Relaxed structures: P63/mmc Be(0001) on P-6m2 WC(10-10)

15 cells of Be(0001) on 8 of WC(10-10), with [2-750] along [1-213]; the film is strained by +0.2% and −1.1% in the plane and +0.1% along its normal. The learned potential PET-MAD placed the film on the substrate, for up to three pairs of terminations. DFT then relaxed up to 6 Å on each side of the interface, with the rest of the substrate held and the rest of the film rigid, and the same atoms of each slab alone.

The interface (Be90C40W40), relaxed in r2SCAN+rVV10:
170
Lattice="5.6658 5.8098 0 -5.6658 5.8098 0 0 0 34.56" pbc="T T F"
W -0.002 2.905 6.696
W 2.83 2.905 6.696
W -2.835 5.809 6.696
W -0.002 5.809 6.696
W 2.83 5.809 6.696
W 5.663 5.809 6.696
W -0.002 8.714 6.696
W 2.83 8.714 6.696
C 1.413 1.452 7.422
C -1.42 4.357 7.422
C 1.413 4.357 7.422
C 4.246 4.357 7.422
C -1.42 7.262 7.422
C 1.413 7.262 7.422
C 4.246 7.262 7.422
C 1.413 10.167 7.422
W -0.001 1.452 9.127
W -2.834 4.357 9.127
W -0.002 4.357 9.127
W 2.831 4.357 9.127
W -2.834 7.262 9.127
W -0.001 7.262 9.127
W 2.831 7.262 9.127
W -0.001 10.167 9.127
C -1.421 2.905 9.983
C 1.411 2.905 9.983
C -4.254 5.81 9.983
C -1.421 5.81 9.983
C 1.411 5.81 9.983
C 4.244 5.81 9.983
C -1.422 8.715 9.983
C 1.411 8.715 9.983
W 0 0 11.657
W -2.833 2.905 11.657
W 0 2.905 11.657
W 2.833 2.905 11.657
W -2.833 5.81 11.657
W 0 5.81 11.657
W 2.833 5.81 11.657
W 0 8.715 11.657
C -1.416 1.453 12.496
C 1.416 1.452 12.496
C -4.249 4.357 12.496
C -1.416 4.357 12.496
C 1.416 4.357 12.496
C 4.249 4.357 12.496
C -1.416 7.262 12.496
C 1.416 7.262 12.496
W 0.003 1.457 14.168
W -2.833 4.359 14.168
W 0.001 4.361 14.167
W 2.833 4.363 14.173
W -2.833 7.267 14.174
W -0.003 7.267 14.168
W 2.833 7.265 14.157
W -0.001 10.171 14.167
C -1.41 2.912 14.994
C 1.428 2.913 15.013
C -4.243 5.811 15.001
C -1.423 5.811 15.001
C 1.415 5.812 14.995
C 4.251 5.812 14.995
C -1.428 8.723 15.014
C 1.411 8.722 14.994
W 2.833 8.685 16.642
W 0.017 2.925 16.661
W 2.833 2.935 16.683
W -5.651 5.804 16.653
W -2.833 5.788 16.666
W -0.015 5.804 16.653
W 2.833 5.867 16.659
W -0.017 8.735 16.661
C -1.349 1.464 17.395
C 1.35 7.274 17.395
C -1.44 4.296 17.532
C -4.205 7.254 17.525
C -1.461 7.254 17.525
C 1.44 10.106 17.532
C 1.437 4.454 17.573
C 4.229 4.454 17.573
Be 0.141 1.5 18.75
Be -0.141 7.31 18.75
Be 1.473 3.186 18.839
Be -4.203 5.559 18.819
Be -1.463 5.559 18.819
Be -2.833 7.271 18.782
Be -1.472 8.995 18.839
Be -2.832 3.686 18.919
Be 2.833 4.905 18.895
Be -0.73 3.512 19.006
Be 0.707 5.31 19.014
Be 4.959 5.31 19.014
Be 1.843 7.362 19.034
Be 3.824 7.362 19.034
Be 0.731 9.321 19.005
Be -2.832 8.643 20.638
Be -0.602 0.86 20.728
Be -1.741 2.838 20.743
Be 0.511 2.818 20.726
Be -2.833 4.845 20.713
Be -0.565 4.781 20.739
Be 2.833 6.576 20.726
Be -3.998 6.749 20.712
Be -1.667 6.75 20.712
Be 0.603 6.67 20.728
Be -0.51 8.627 20.726
Be 1.742 8.647 20.743
Be 0.566 10.591 20.739
Be 1.696 4.703 20.791
Be 3.971 4.703 20.791
Be 0.554 1.528 22.498
Be 1.698 3.444 22.504
Be -2.832 3.483 22.513
Be -0.569 3.469 22.509
Be -3.967 5.407 22.497
Be -1.698 5.407 22.497
Be 0.57 5.398 22.516
Be 2.833 5.398 22.523
Be 5.097 5.397 22.516
Be -2.832 7.334 22.492
Be -0.553 7.338 22.498
Be 1.714 7.346 22.507
Be 3.953 7.347 22.507
Be -1.697 9.254 22.504
Be 0.57 9.278 22.509
Be -0.566 0.887 24.281
Be -1.699 2.824 24.281
Be 0.567 2.824 24.281
Be -2.832 4.76 24.281
Be -0.566 4.76 24.281
Be 1.7 4.76 24.281
Be 3.967 4.76 24.281
Be -3.965 6.697 24.281
Be -1.699 6.697 24.281
Be 0.567 6.697 24.281
Be 2.833 6.697 24.281
Be -2.832 8.633 24.281
Be -0.566 8.633 24.281
Be 1.7 8.633 24.281
Be 0.567 10.57 24.281
Be 0.566 1.52 26.067
Be -2.834 3.457 26.067
Be -0.568 3.457 26.067
Be 1.699 3.457 26.067
Be -3.967 5.393 26.067
Be -1.701 5.393 26.067
Be 0.566 5.393 26.067
Be 2.832 5.393 26.067
Be 5.098 5.393 26.067
Be -2.834 7.33 26.067
Be -0.568 7.33 26.067
Be 1.699 7.33 26.067
Be 3.965 7.33 26.067
Be -1.701 9.266 26.067
Be 0.566 9.266 26.067
Be -0.567 0.884 27.898
Be -1.7 2.821 27.898
Be 0.566 2.821 27.898
Be -2.833 4.758 27.898
Be -0.567 4.758 27.898
Be 1.699 4.758 27.898
Be 3.966 4.758 27.898
Be -3.966 6.694 27.898
Be -1.7 6.694 27.898
Be 0.566 6.694 27.898
Be 2.832 6.694 27.898
Be -2.833 8.631 27.898
Be -0.567 8.631 27.898
Be 1.699 8.631 27.898
Be 0.566 10.568 27.898

The strained slab of P63/mmc Be(0001) alone (Be90), relaxed in r2SCAN+rVV10:
90
Lattice="5.6658 5.8098 0 -5.6658 5.8098 0 0 0 22.4" pbc="T T F"
Be -1.698 1.768 6.635
Be 0.569 1.768 6.635
Be -2.831 3.704 6.635
Be -0.564 3.704 6.635
Be 1.702 3.704 6.635
Be -3.964 5.641 6.635
Be -1.698 5.641 6.635
Be 0.569 5.641 6.635
Be 2.835 5.641 6.635
Be 5.101 5.641 6.635
Be -2.831 7.578 6.635
Be -0.564 7.578 6.635
Be 1.702 7.578 6.635
Be -1.698 9.514 6.635
Be 0.569 9.514 6.635
Be -0.564 1.143 8.477
Be -1.698 3.08 8.477
Be 0.569 3.08 8.477
Be 2.835 3.08 8.477
Be -2.831 5.016 8.477
Be -0.564 5.016 8.477
Be 1.702 5.016 8.477
Be 3.968 5.016 8.477
Be -3.964 6.953 8.477
Be -1.698 6.953 8.477
Be 0.569 6.953 8.477
Be 2.835 6.953 8.477
Be -0.564 8.89 8.477
Be 1.702 8.89 8.477
Be 0.569 10.826 8.477
Be -1.698 1.778 10.279
Be 0.569 1.778 10.279
Be -2.831 3.714 10.279
Be -0.565 3.714 10.279
Be 1.702 3.714 10.279
Be -3.964 5.651 10.279
Be -1.698 5.651 10.279
Be 0.569 5.651 10.279
Be 2.835 5.651 10.279
Be 5.101 5.651 10.279
Be -2.831 7.588 10.279
Be -0.565 7.588 10.279
Be 1.702 7.588 10.279
Be -1.698 9.524 10.279
Be 0.569 9.524 10.279
Be -0.565 1.145 12.089
Be -1.698 3.081 12.089
Be 0.569 3.081 12.089
Be 2.835 3.081 12.089
Be -2.831 5.018 12.089
Be -0.565 5.018 12.089
Be 1.702 5.018 12.089
Be 3.968 5.018 12.089
Be -3.964 6.955 12.089
Be -1.698 6.955 12.089
Be 0.569 6.955 12.089
Be 2.835 6.955 12.089
Be -0.565 8.891 12.089
Be 1.702 8.891 12.089
Be 0.569 10.828 12.089
Be -1.699 1.778 13.876
Be 0.567 1.778 13.876
Be -2.832 3.714 13.876
Be -0.566 3.714 13.876
Be 1.7 3.714 13.876
Be -3.965 5.651 13.876
Be -1.699 5.651 13.876
Be 0.567 5.651 13.876
Be 2.833 5.651 13.876
Be 5.1 5.651 13.876
Be -2.832 7.588 13.876
Be -0.566 7.588 13.876
Be 1.7 7.588 13.876
Be -1.699 9.524 13.876
Be 0.567 9.524 13.876
Be -0.566 1.142 15.707
Be -1.699 3.079 15.707
Be 0.568 3.079 15.707
Be 2.834 3.079 15.707
Be -2.832 5.016 15.707
Be -0.566 5.016 15.707
Be 1.701 5.016 15.707
Be 3.967 5.016 15.707
Be -3.965 6.952 15.707
Be -1.699 6.952 15.707
Be 0.568 6.952 15.707
Be 2.834 6.952 15.707
Be -0.565 8.889 15.707
Be 1.701 8.889 15.707
Be 0.568 10.825 15.707
